Relaxed structures from a DFT study of these cases:
- bis(ethylcyclopentadienyl)ruthenium adsorbed on a full inhibitor layer of butyltrihydroxysilane (bound by Si(nBu)(OH)3 + H* → SiC4H11O2* + H2O; 2.8 per nm²) on amorphous SiO2 with 4.1 OH per nm²
- the reaction [C4H10O2Si]H* + Ru(EtCp)2 → [C4H10O2Si]Ru(EtCp)* + EtCpH (Ru(EtCp)2 = bis(ethylcyclopentadienyl)ruthenium) at a full inhibitor layer of butyltrihydroxysilane (bound by Si(nBu)(OH)3 + H* → SiC4H11O2* + H2O; 2.8 per nm²) on amorphous SiO2 with 4.1 OH per nm²
- the reaction O-H* + Ru(EtCp)2 → O-Ru(EtCp)* + EtCpH (Ru(EtCp)2 = bis(ethylcyclopentadienyl)ruthenium) at a full inhibitor layer of butyltrihydroxysilane (bound by Si(nBu)(OH)3 + H* → SiC4H11O2* + H2O; 2.8 per nm²) on amorphous SiO2 with 4.1 OH per nm²
- bis(ethylcyclopentadienyl)ruthenium adsorbed on a full inhibitor layer of butyltrihydroxysilane (bound by Si(nBu)(OH)3 + H* → SiC4H11O2* + H2O; 2.8 per nm²), less one molecule per cell, on amorphous SiO2 with 4.1 OH per nm²
- the reaction [C4H10O2Si]H* + Ru(EtCp)2 → [C4H10O2Si]Ru(EtCp)* + EtCpH (Ru(EtCp)2 = bis(ethylcyclopentadienyl)ruthenium) at a full inhibitor layer of butyltrihydroxysilane (bound by Si(nBu)(OH)3 + H* → SiC4H11O2* + H2O; 2.8 per nm²), less one molecule per cell, on amorphous SiO2 with 4.1 OH per nm²
- the reaction O-H* + Ru(EtCp)2 → O-Ru(EtCp)* + EtCpH (Ru(EtCp)2 = bis(ethylcyclopentadienyl)ruthenium) at a full inhibitor layer of butyltrihydroxysilane (bound by Si(nBu)(OH)3 + H* → SiC4H11O2* + H2O; 2.8 per nm²), less one molecule per cell, on amorphous SiO2 with 4.1 OH per nm²

They can include metastable forms and reference structures, such as a clean host or a free molecule. Learned potentials proposed many of the starting structures, and made any amorphous part.

A slab (C26H60O66RuSi32), relaxed in r2SCAN+rVV10 with the first 34 atoms held:
185
Lattice="12.0481 0 0 -0.1842 12.0409 0 0 0 30" pbc="T T F"
H 6.495 8.504 6
H 1.397 2.37 6.221
H 5.891 4.253 6.189
H 11.44 11.547 6.236
O 0.269 11.591 6.618
O 0.771 2.226 6.933
O 8.161 3.645 7.092
H 10.633 4.226 7.212
Si 6.606 3.958 7.436
Si 6.571 8.685 7.449
Si 0.771 0.764 7.654
O 7.192 10.182 7.744
H 2.94 4.14 7.884
Si 9.444 3.98 8.027
O 5.941 2.668 8.148
O 7.549 7.546 8.092
O 5.076 8.57 8.086
O 2.237 0.405 8.21
O 6.488 5.182 8.481
O 9.145 0.083 8.704
O 11.695 0.874 8.784
O 9.067 5.368 8.81
O 3.884 10.753 8.875
O 9.703 2.679 8.951
Si 7.654 6.183 8.968
Si 7.948 10.878 9.001
Si 3.326 0.06 9.346
Si 10.2 1.178 9.301
Si 4.285 9.267 9.312
O 8.806 9.659 9.647
O 2.968 8.441 9.835
O 6.863 11.426 10.101
O 5.329 9.28 10.562
O 2.308 11.819 10.685
Si 3.022 4.3 9.339
O 2.979 5.891 9.52
O 4.47 1.171 9.668
Si 5.376 2.519 9.675
O 4.406 3.763 9.985
O 1.836 3.554 10.158
O 7.284 6.483 10.504
Si 2.807 7.036 10.62
O 6.553 2.633 10.811
O 10.356 1.085 10.896
Si 9.191 9.483 11.214
O 1.376 6.786 11.354
O 11.764 3.267 11.547
O 10.681 10.009 11.454
O 4.104 7.06 11.624
Si 1.334 3.319 11.683
O 9.002 7.973 11.724
Si 7.107 11.508 11.706
O 9.09 3.171 11.827
Si 10.507 2.331 11.917
Si 7.66 7.092 11.944
Si 4.967 8.422 11.925
O 7.997 0.868 12.022
Si 7.629 2.434 12.018
Si 2.003 0.295 12.129
O 8.158 10.356 12.104
O 1.987 1.927 12.256
O 0.303 11.855 12.309
O 6.394 7.955 12.528
O 1.751 4.573 12.643
Si 11.445 10.602 12.745
O 5.863 11.4 12.733
Si 1.172 6.096 12.84
O 4.019 9.307 12.878
O 7.965 5.928 12.987
O 0.359 9.399 13.22
O 2.721 11.637 13.282
O 10.794 1.796 13.395
O 7.155 2.77 13.528
H 9.416 3.969 13.613
O 11.789 5.996 13.587
H 4.934 5.96 13.685
O 1.965 7.211 13.743
O 10.371 11.199 13.819
Si 3.379 10.314 13.973
Si 1.15 8.512 14.324
H 7.971 10.357 14.391
Si 5.963 11.374 14.391
Si 10.368 0.662 14.468
O 9.336 4.324 14.506
Si 8.574 5.758 14.49
O 4.845 5.597 14.569
H 1.825 1.951 14.738
O 8.822 0.973 14.803
O 9.676 6.905 14.819
Si 7.48 1.895 14.893
O 2.305 9.506 14.887
O 7.142 10.387 14.88
O 4.559 10.804 14.946
O 6.264 0.825 14.975
Si 11.252 6.531 15.098
O 0.03 7.954 15.329
H 6.071 8.414 15.432
O 1.425 2.28 15.545
O 7.375 5.824 15.544
O 11.311 0.719 15.748
H 2.265 6.23 15.705
Si 5.783 6.087 15.813
O 7.475 2.794 16.206
O 11.416 5.57 16.349
C 5.64 7.863 16.275
H 4.593 8.174 16.333
H 1.578 11.19 16.315
Si 0.583 1.284 16.545
H 10.328 4.245 16.749
H 4.82 4.328 16.808
C 2.279 6.113 16.775
H 3.535 0.81 16.942
H 1.814 3.932 17.026
O 5.346 5.095 17.054
C 1.418 11.902 17.13
O 9.942 3.432 17.166
H 7.866 12.024 17.338
H 10.713 8.541 17.37
H 9.745 0.375 17.523
Si 8.39 3.11 17.55
C 2.072 4.875 17.483
H 2.685 8.175 17.51
H 6.596 9.333 17.542
H 3.74 10.438 17.46
H 7.378 7.77 17.571
C 6.395 8.255 17.559
C 2.951 0.293 17.713
H 11.363 2.684 17.701
H 9.516 6.177 17.713
C 2.522 7.128 17.718
O 0.129 2.146 17.833
H 6.819 4.636 17.948
H 0.835 11.36 17.886
H 5.713 0.063 17.963
C 8.805 0.283 18.074
Ru 0.518 6.296 18.114
C 10.866 7.835 18.175
O 7.689 4.37 18.297
C 3.598 11.178 18.256
H 2.79 1.024 18.515
C 9.894 6.746 18.56
H 8.82 10.245 18.59
C 8.417 1.637 18.677
H 5.302 6.866 18.793
C 5.633 7.907 18.835
C 4.952 11.643 18.77
C 2.223 5.112 18.87
H 4.72 8.513 18.867
C 2.466 6.523 19.016
H 7.424 1.563 19.139
H 9.019 7.15 19.091
H 3.04 10.677 19.058
C 8.774 11.209 19.109
H 4.032 3.079 19.232
C 11.801 8.019 19.201
H 5.541 10.818 19.171
H 0.415 8.864 19.33
H 10.914 11.406 19.37
H 9.1 1.893 19.497
H 10.192 3.906 19.467
C 10.803 5.946 19.477
H 5.02 0.348 19.561
H 1.561 3.271 19.667
H 7.877 11.178 19.738
C 2.239 4.081 19.945
C 11.754 6.844 20.021
H 2.624 7.035 19.955
C 10.011 11.361 19.985
C 3.659 3.541 20.149
C 6.436 8.132 20.109
C 10.441 4.682 20.188
H 7.278 7.44 20.168
H 6.84 9.146 20.156
H 4.353 4.34 20.42
H 10.164 0.236 20.579
H 8.372 5.167 20.615
H 11.321 4.325 20.732
H 10.113 10.521 20.675
H 3.679 2.787 20.938
H 1.872 4.513 20.881
H 0.301 6.665 20.906
H 5.823 7.975 20.999
C 9.273 4.879 21.158
H 9.056 3.952 21.694
H 9.501 5.652 21.895

A slab (C19H50O66RuSi32), relaxed in r2SCAN+rVV10 with the first 34 atoms held:
168
Lattice="12.0481 0 0 -0.1842 12.0409 0 0 0 30" pbc="T T F"
H 6.495 8.504 6
H 1.397 2.37 6.221
H 5.891 4.253 6.189
H 11.44 11.547 6.236
O 0.269 11.591 6.618
O 0.771 2.226 6.933
O 8.161 3.645 7.092
H 10.633 4.226 7.212
Si 6.606 3.958 7.436
Si 6.571 8.685 7.449
Si 0.771 0.764 7.654
O 7.192 10.182 7.744
H 2.94 4.14 7.884
Si 9.444 3.98 8.027
O 5.941 2.668 8.148
O 7.549 7.546 8.092
O 5.076 8.57 8.086
O 2.237 0.405 8.21
O 6.488 5.182 8.481
O 9.145 0.083 8.704
O 11.695 0.874 8.784
O 9.067 5.368 8.81
O 3.884 10.753 8.875
O 9.703 2.679 8.951
Si 7.654 6.183 8.968
Si 7.948 10.878 9.001
Si 3.326 0.06 9.346
Si 10.2 1.178 9.301
Si 4.285 9.267 9.312
O 8.806 9.659 9.647
O 2.968 8.441 9.835
O 6.863 11.426 10.101
O 5.329 9.28 10.562
O 2.308 11.819 10.685
Si 3.009 4.303 9.328
O 3.049 5.9 9.459
O 4.474 1.159 9.656
Si 5.358 2.515 9.668
O 4.368 3.739 9.988
O 1.783 3.635 10.15
O 7.305 6.468 10.514
Si 2.856 7.021 10.57
O 6.503 2.631 10.822
O 10.321 1.095 10.901
Si 9.182 9.488 11.222
O 1.408 6.791 11.254
O 11.706 3.281 11.529
O 10.659 10.034 11.501
O 4.131 7.035 11.604
O 9.005 3.188 11.75
Si 1.275 3.324 11.662
O 9.002 7.979 11.741
Si 7.083 11.502 11.707
Si 10.418 2.381 11.892
Si 4.983 8.408 11.921
Si 7.575 2.456 12.029
Si 7.684 7.06 11.96
Si 1.991 0.299 12.129
O 7.915 0.877 12.073
O 8.154 10.37 12.109
O 1.952 1.931 12.177
O 0.301 11.835 12.349
O 6.408 7.929 12.526
O 1.646 4.587 12.645
Si 1.128 6.136 12.716
O 5.821 11.306 12.7
Si 11.408 10.62 12.805
O 3.988 9.247 12.877
O 8.045 5.893 12.993
O 11.651 6.217 13.256
O 0.23 9.371 13.342
O 2.712 11.602 13.262
O 10.681 1.85 13.38
H 4.622 5.965 13.389
O 7.099 2.805 13.543
O 1.916 7.177 13.708
O 10.359 11.259 13.889
Si 3.337 10.271 13.959
O 5.001 5.398 14.066
Si 1.11 8.459 14.352
H 7.93 10.338 14.408
Si 5.907 11.309 14.355
Si 10.265 0.733 14.459
Si 8.531 5.653 14.522
O 9.232 4.185 14.713
O 8.713 0.969 14.812
O 6.156 0.783 14.872
Si 7.356 1.866 14.869
H 10.2 4.22 14.859
Si 11.283 6.442 14.867
O 9.681 6.744 14.919
O 2.256 9.474 14.886
O 7.093 10.35 14.883
O 4.52 10.732 14.94
H 0.781 3.54 15.025
H 5.654 8.267 15.064
O 1.165 2.668 15.217
O 0.052 7.782 15.38
O 7.253 5.753 15.486
Si 5.618 5.93 15.473
O 11.656 5.086 15.633
O 11.149 0.974 15.774
C 5.262 7.686 15.905
H 4.181 7.868 15.919
O 7.231 2.663 16.248
H 4.65 4.081 16.248
Si 0.384 1.806 16.354
H 1.348 11.743 16.398
H 3.451 1.273 16.527
H 9.347 4.098 16.635
O 5.029 4.887 16.615
C 1.501 0.549 17.096
H 2.436 7 17.103
H 6.974 7.948 17.206
C 5.91 8.214 17.196
H 5.878 9.309 17.183
C 2.926 0.972 17.441
H 7.678 11.921 17.367
H 9.529 0.395 17.457
O 11.82 2.882 17.457
H 10.831 2.995 17.525
O 9.329 3.628 17.484
Ru 0.476 4.979 17.532
H 3.536 11.02 17.458
H 5.653 0.576 17.558
Si 7.843 2.932 17.751
H 6.168 4.369 17.926
C 1.869 6.505 17.877
H 0.997 0.161 17.991
H 0.01 7.741 18.039
C 8.646 0.185 18.067
H 2.915 1.854 18.094
C 3.518 11.892 18.121
H 3.18 4.756 18.398
C 0.592 6.895 18.373
H 8.921 10.156 18.375
C 5.117 0.276 18.463
O 6.809 3.919 18.507
H 5.208 6.62 18.476
C 5.246 7.714 18.474
H 4.204 8.052 18.489
C 2.267 5.305 18.575
C 8.211 1.457 18.806
H 5.502 11.514 18.937
C 8.777 11.05 18.99
H 2.985 11.584 19.028
H 5.111 1.133 19.142
H 10.881 11.498 19.238
H 7.348 1.245 19.442
C 0.199 5.924 19.366
H 9.008 1.786 19.486
C 1.246 4.954 19.512
H 7.909 10.846 19.627
H 6.993 7.845 19.749
C 5.96 8.199 19.727
H 5.983 9.291 19.766
H 11.305 5.911 19.898
C 10.009 11.271 19.858
H 1.774 2.951 19.967
C 1.251 3.787 20.441
H 10.243 10.385 20.45
H 10.057 0.061 20.553
H 0.222 3.456 20.606
H 5.465 7.843 20.632
H 2.956 4.421 21.627
C 1.916 4.126 21.777
H 1.402 4.954 22.267
H 1.9 3.268 22.451

A slab (C12H42O66Si32), relaxed in r2SCAN+rVV10 with the first 34 atoms held:
152
Lattice="12.0481 0 0 -0.1842 12.0409 0 0 0 30" pbc="T T F"
H 6.495 8.504 6
H 1.397 2.37 6.221
H 5.891 4.253 6.189
H 11.44 11.547 6.235
O 0.269 11.591 6.618
O 0.771 2.226 6.933
O 8.161 3.645 7.092
H 10.633 4.226 7.212
Si 6.606 3.958 7.436
Si 6.571 8.685 7.449
Si 0.771 0.764 7.654
O 7.192 10.182 7.744
H 2.94 4.14 7.884
Si 9.444 3.98 8.027
O 5.941 2.668 8.148
O 7.549 7.546 8.092
O 5.076 8.57 8.086
O 2.237 0.405 8.21
O 6.488 5.182 8.481
O 9.145 0.083 8.704
O 11.695 0.874 8.784
O 9.067 5.368 8.81
O 3.884 10.753 8.875
O 9.703 2.679 8.951
Si 7.654 6.183 8.968
Si 7.948 10.878 9.001
Si 3.326 0.06 9.346
Si 10.2 1.178 9.301
Si 4.285 9.267 9.312
O 8.806 9.659 9.647
O 2.968 8.441 9.835
O 6.863 11.426 10.101
O 5.329 9.28 10.562
O 2.308 11.819 10.685
Si 3.023 4.3 9.331
O 2.987 5.892 9.478
O 4.469 1.171 9.666
Si 5.369 2.519 9.67
O 4.399 3.76 9.987
O 1.829 3.566 10.151
O 7.311 6.457 10.518
Si 2.845 7.026 10.592
O 6.539 2.633 10.814
O 10.332 1.079 10.898
Si 9.196 9.479 11.216
O 1.415 6.777 11.328
O 11.735 3.268 11.505
O 10.677 10.013 11.488
O 4.141 7.035 11.574
Si 1.304 3.306 11.658
O 9.016 7.968 11.722
Si 7.094 11.484 11.708
Si 10.486 2.333 11.907
O 9.059 3.159 11.858
Si 4.977 8.395 11.92
O 7.955 0.857 12.048
Si 7.596 2.42 12.029
Si 7.674 7.085 11.956
Si 2.004 0.274 12.139
O 8.167 10.356 12.105
O 1.942 1.913 12.245
O 0.322 11.794 12.349
O 6.422 7.973 12.51
O 1.699 4.545 12.656
O 5.849 11.336 12.725
Si 1.184 6.1 12.796
Si 11.428 10.576 12.802
O 3.993 9.258 12.868
O 8.017 5.953 13.03
O 0.254 9.324 13.321
O 2.746 11.613 13.266
O 10.814 1.808 13.38
O 11.735 6.065 13.43
O 7.087 2.772 13.533
H 9.322 3.898 13.657
H 5.454 4.467 13.816
O 1.949 7.165 13.771
O 10.377 11.223 13.874
Si 3.368 10.274 13.964
O 5.117 5.316 14.121
Si 1.136 8.461 14.379
H 7.97 10.308 14.424
Si 5.954 11.305 14.383
Si 10.372 0.702 14.479
Si 8.549 5.718 14.548
O 9.273 4.26 14.55
H 1.333 2.772 14.748
O 8.82 1.018 14.781
O 6.263 0.764 14.94
Si 7.439 1.871 14.895
H 5.506 8.161 14.946
O 2.27 9.499 14.882
O 7.122 10.31 14.88
O 4.549 10.747 14.941
Si 11.288 6.462 14.982
O 9.699 6.796 14.96
O 0.068 7.819 15.413
Si 5.688 5.864 15.55
O 0.938 2.945 15.608
O 7.328 5.8 15.584
O 11.324 0.851 15.746
H 4.031 7.638 15.736
H 0.073 4.494 15.821
C 5.125 7.596 15.802
H 2.408 0.177 15.997
O 11.598 5.292 16.04
O 7.38 2.759 16.208
Si 0.482 1.641 16.543
O 5.235 4.856 16.776
H 0.516 10.639 16.818
C 1.834 0.441 16.892
H 9.921 4.147 16.935
H 4.306 4.846 17.017
H 5.388 9.339 17.031
C 5.606 8.267 17.097
H 7.978 11.991 17.076
H 6.696 8.189 17.175
H 8.64 9.592 17.191
O 9.659 3.392 17.477
H 2.865 10.035 17.503
H 2.541 0.932 17.57
C 1.07 11.225 17.561
H 9.739 0.427 17.668
Si 8.082 2.975 17.692
H 10.229 10.014 17.831
O 12.005 2.229 17.941
H 11.13 2.67 17.936
C 8.72 0.19 17.988
H 6.477 4.468 17.977
H 1.009 8.468 18.121
C 9.193 9.8 18.111
H 3.876 7.678 18.223
C 2.108 10.337 18.235
H 0.331 11.522 18.315
O 7.274 4.157 18.439
C 4.962 7.719 18.366
H 5.291 6.691 18.542
C 8.094 1.409 18.672
H 9.194 8.89 18.714
C 1.466 9.113 18.876
C 8.575 10.978 18.854
H 7.059 1.19 18.96
H 2.631 10.926 18.997
H 7.557 10.728 19.172
H 2.191 8.519 19.434
H 4.958 9.599 19.447
H 8.62 1.622 19.612
C 5.29 8.567 19.587
H 0.678 9.41 19.572
H 6.368 8.587 19.765
H 9.142 11.186 19.768
H 4.813 8.18 20.489

A slab (C12H42O66Si32), relaxed in r2SCAN+rVV10 with the first 34 atoms held:
152
Lattice="12.0481 0 0 -0.1842 12.0409 0 0 0 30" pbc="T T F"
H 6.495 8.504 6
H 1.397 2.37 6.221
H 5.891 4.253 6.189
H 11.44 11.547 6.235
O 0.269 11.591 6.618
O 0.771 2.226 6.933
O 8.161 3.645 7.092
H 10.633 4.226 7.212
Si 6.606 3.958 7.436
Si 6.571 8.685 7.449
Si 0.771 0.764 7.654
O 7.192 10.182 7.744
H 2.94 4.14 7.884
Si 9.444 3.98 8.027
O 5.941 2.668 8.148
O 7.549 7.546 8.092
O 5.076 8.57 8.086
O 2.237 0.405 8.21
O 6.488 5.182 8.481
O 9.145 0.083 8.704
O 11.695 0.874 8.784
O 9.067 5.368 8.81
O 3.884 10.753 8.875
O 9.703 2.679 8.951
Si 7.654 6.183 8.968
Si 7.948 10.878 9.001
Si 3.326 0.06 9.346
Si 10.2 1.178 9.301
Si 4.285 9.267 9.312
O 8.806 9.659 9.647
O 2.968 8.441 9.835
O 6.863 11.426 10.101
O 5.329 9.28 10.562
O 2.308 11.819 10.685
Si 3.014 4.301 9.333
O 2.993 5.894 9.476
O 4.472 1.168 9.665
Si 5.363 2.52 9.666
O 4.39 3.756 9.986
O 1.817 3.581 10.159
O 7.314 6.458 10.518
Si 2.847 7.026 10.591
O 6.538 2.64 10.805
O 10.336 1.081 10.898
Si 9.193 9.485 11.22
O 1.415 6.786 11.322
O 11.744 3.265 11.537
O 10.669 10.027 11.506
O 4.138 7.037 11.58
Si 1.316 3.308 11.678
O 9.013 7.973 11.727
Si 7.092 11.492 11.707
O 9.061 3.171 11.834
Si 10.484 2.336 11.906
Si 4.976 8.396 11.922
O 7.957 0.866 12.039
Si 7.603 2.431 12.007
Si 7.671 7.088 11.958
Si 2.008 0.282 12.137
O 8.163 10.364 12.11
O 1.969 1.915 12.226
O 0.322 11.809 12.356
O 6.422 7.979 12.509
O 1.719 4.56 12.654
O 5.845 11.356 12.724
Si 1.192 6.105 12.788
Si 11.437 10.586 12.813
O 3.999 9.262 12.872
O 8.002 5.957 13.036
O 0.263 9.331 13.323
O 2.747 11.606 13.259
O 10.755 1.805 13.385
O 11.739 6.071 13.417
O 7.1 2.777 13.519
H 9.358 3.933 13.643
O 1.953 7.171 13.765
O 10.408 11.225 13.915
H 5.56 4.323 13.953
Si 3.366 10.274 13.966
O 5.161 5.148 14.245
Si 1.142 8.461 14.379
H 7.949 10.326 14.42
Si 5.934 11.325 14.381
Si 10.342 0.704 14.488
O 9.285 4.277 14.541
Si 8.546 5.733 14.551
O 8.775 0.957 14.784
O 6.22 0.794 14.934
Si 7.427 1.862 14.864
O 9.7 6.824 14.932
O 2.273 9.499 14.89
O 7.108 10.344 14.888
O 4.539 10.76 14.947
Si 11.282 6.474 14.96
H 5.738 8.101 15.025
H 4.092 7.576 15.312
H 1.749 3.161 15.44
O 0.073 7.815 15.409
O 0.817 2.932 15.507
H 1.974 0.05 15.602
Si 5.709 5.792 15.649
O 7.371 5.801 15.63
C 5.108 7.534 15.718
O 11.206 0.942 15.806
H -0.017 4.469 15.763
O 11.571 5.295 16.022
O 7.436 2.769 16.179
Si 0.457 1.65 16.517
C 1.885 0.486 16.605
H 0.069 10.321 16.562
H 2.811 1.053 16.759
H 9.99 4.242 16.87
O 5.227 4.93 16.934
H 5.209 9.274 17.001
C 5.145 8.185 17.109
H 7.901 9.929 17.292
H 3.028 8.174 17.403
H 6.84 0.134 17.482
O 9.726 3.544 17.488
H 5.891 4.514 17.505
H 2.417 10.7 17.499
Si 8.25 2.851 17.597
H 6.053 7.886 17.649
C 0.27 10.642 17.592
C 1.59 11.403 17.647
H 9.291 0.688 17.708
H 11.501 11.321 17.857
O 0.032 2.159 17.99
H 11.271 2.7 18.019
C 3.921 7.847 17.951
H 3.84 6.762 18.056
H 1.011 8.709 18.237
H 9.302 10.538 18.178
C 8.535 1.182 18.328
C 8.31 10.096 18.291
C 7.287 0.301 18.469
O 7.229 3.79 18.486
H 11.328 8.926 18.481
C 0.245 9.435 18.517
H 1.712 11.826 18.649
H 8.444 9.122 18.765
H 6.531 0.829 19.059
C 7.385 10.984 19.113
H 7.595 4.277 19.227
H 3.997 9.597 19.231
H 9.01 1.316 19.309
C 3.951 8.508 19.321
H 6.433 10.466 19.265
H 0.433 9.734 19.551
H 4.829 8.188 19.889
H 3.065 8.262 19.908
H 7.812 11.145 20.11

A slab (C26H60O66RuSi32), relaxed in r2SCAN+rVV10 with the first 34 atoms held:
185
Lattice="12.0481 0 0 -0.1842 12.0409 0 0 0 30" pbc="T T F"
H 6.495 8.504 6
H 1.397 2.37 6.221
H 5.891 4.253 6.189
H 11.44 11.547 6.236
O 0.269 11.591 6.618
O 0.771 2.226 6.933
O 8.161 3.645 7.092
H 10.633 4.226 7.212
Si 6.606 3.958 7.436
Si 6.571 8.685 7.449
Si 0.771 0.764 7.654
O 7.192 10.182 7.744
H 2.94 4.14 7.884
Si 9.444 3.98 8.027
O 5.941 2.668 8.148
O 7.549 7.546 8.092
O 5.076 8.57 8.086
O 2.237 0.405 8.21
O 6.488 5.182 8.481
O 9.145 0.083 8.704
O 11.695 0.874 8.784
O 9.067 5.368 8.81
O 3.884 10.753 8.875
O 9.703 2.679 8.951
Si 7.654 6.183 8.968
Si 7.948 10.878 9.001
Si 3.326 0.06 9.346
Si 10.2 1.178 9.301
Si 4.285 9.267 9.312
O 8.806 9.659 9.647
O 2.968 8.441 9.835
O 6.863 11.426 10.101
O 5.329 9.28 10.562
O 2.308 11.819 10.685
Si 3.011 4.301 9.326
O 2.994 5.895 9.465
O 4.466 1.17 9.66
Si 5.36 2.521 9.669
O 4.381 3.757 9.983
O 1.805 3.581 10.14
O 7.327 6.448 10.527
Si 2.846 7.024 10.582
O 6.508 2.639 10.824
O 10.328 1.103 10.901
Si 9.182 9.481 11.222
O 1.41 6.781 11.303
O 11.715 3.305 11.508
O 10.663 10.021 11.495
O 4.134 7.03 11.579
Si 1.287 3.319 11.652
O 9.003 7.974 11.747
Si 7.089 11.504 11.703
O 9.012 3.192 11.786
Si 10.435 2.391 11.88
Si 4.974 8.393 11.919
Si 7.574 2.453 12.037
Si 7.677 7.063 11.977
Si 1.993 0.289 12.129
O 7.93 0.88 12.061
O 8.161 10.373 12.106
O 1.933 1.927 12.226
O 0.306 11.824 12.332
O 6.409 7.945 12.516
O 1.714 4.558 12.639
O 5.824 11.329 12.69
Si 1.194 6.109 12.772
Si 11.417 10.608 12.796
O 3.98 9.259 12.855
O 8.013 5.93 13.062
O 0.248 9.361 13.324
O 2.725 11.621 13.261
O 10.738 1.893 13.372
O 11.747 6.064 13.408
O 7.061 2.793 13.548
O 1.946 7.19 13.738
Si 3.355 10.28 13.948
O 10.375 11.275 13.866
H 10.005 3.991 14.301
H 7.933 10.275 14.336
Si 5.933 11.293 14.343
Si 10.325 0.753 14.448
Si 1.14 8.482 14.359
H 5.553 4.288 14.499
Si 8.558 5.714 14.584
O 9.181 4.206 14.748
O 8.772 1.018 14.768
O 7.104 10.297 14.825
O 6.219 0.75 14.9
Si 7.39 1.864 14.887
O 9.74 6.789 14.9
O 2.268 9.511 14.88
O 4.536 10.745 14.923
H 1.653 2.801 14.974
Si 11.323 6.479 14.961
H 5.517 7.976 15.027
O 5.018 4.844 15.073
O 0.083 7.837 15.399
O 0.984 2.967 15.644
O 11.249 0.975 15.721
O 7.4 5.86 15.654
H 0.19 4.543 15.823
H 4.037 7.514 15.841
O 11.633 5.291 15.994
C 5.126 7.561 15.962
H 2.279 0.153 16.134
Si 5.812 5.853 16.107
O 7.281 2.654 16.266
Si 0.4 1.708 16.565
H 0.253 10.659 16.647
H 9.484 3.929 16.805
H 8.581 9.169 16.781
H 5.363 9.529 16.813
H 7.87 11.586 16.87
C 1.624 0.403 16.976
H 4.697 3.097 17.029
C 5.485 8.49 17.132
H 10.256 9.615 17.106
H 9.713 0.024 17.161
H 6.543 8.379 17.396
C 0.715 11.188 17.488
O 9.408 3.377 17.596
O 5.714 5.406 17.646
C 9.3 9.374 17.578
H 2.483 9.989 17.593
H 2.075 4.371 17.72
C 8.595 11.803 17.661
H 5.382 0.601 17.81
H 2.277 0.789 17.759
Si 7.943 2.623 17.799
O 11.858 2.359 17.912
C 4.317 2.583 17.9
H 10.96 2.763 17.882
H 0.567 8.39 17.905
H 6.246 4.654 18.045
H 3.576 8.241 18.068
H 9.437 8.451 18.147
H -0.115 11.475 18.148
C 1.641 10.248 18.243
C 4.731 1.278 18.343
C 4.628 8.275 18.372
C 8.296 0.933 18.515
H 3.39 5.223 18.495
C 8.82 10.522 18.458
C 2.654 4.428 18.648
C 0.941 8.99 18.738
C 3.382 3.129 18.805
O 6.972 3.458 18.755
H 4.851 7.302 18.811
H 4.702 10.363 18.912
H 7.886 10.242 18.959
H 7.391 0.635 19.054
H 2.069 10.792 19.092
H 9.04 1.135 19.301
H 1.615 8.363 19.326
H 9.549 10.716 19.255
H 0.086 9.243 19.37
C 4.831 9.388 19.389
C 4.042 1.015 19.562
H 1.225 5.717 19.624
C 1.71 4.755 19.795
H 5.84 9.36 19.811
C 3.239 2.166 19.863
Ru 5.352 2.668 19.894
H 0.927 3.999 19.878
H 4.103 0.108 20.143
H 6.563 5.947 20.127
H 4.119 9.326 20.217
H 8.174 3.682 20.648
H 2.588 2.272 20.718
H 2.24 4.813 20.75
H 4.149 6.11 20.816
C 6.258 5.766 21.165
H 7.425 1.169 21.345
H 5.039 7.544 21.314
C 6.862 2.091 21.394
C 6.232 4.298 21.406
C 7.492 3.461 21.468
C 4.946 6.471 21.468
H 7.063 6.188 21.781
C 5.556 2.168 21.945
C 5.167 3.551 21.917
H 4.197 3.933 22.199
H 4.961 1.354 22.332
H 8.027 3.635 22.417
H 4.639 6.306 22.504
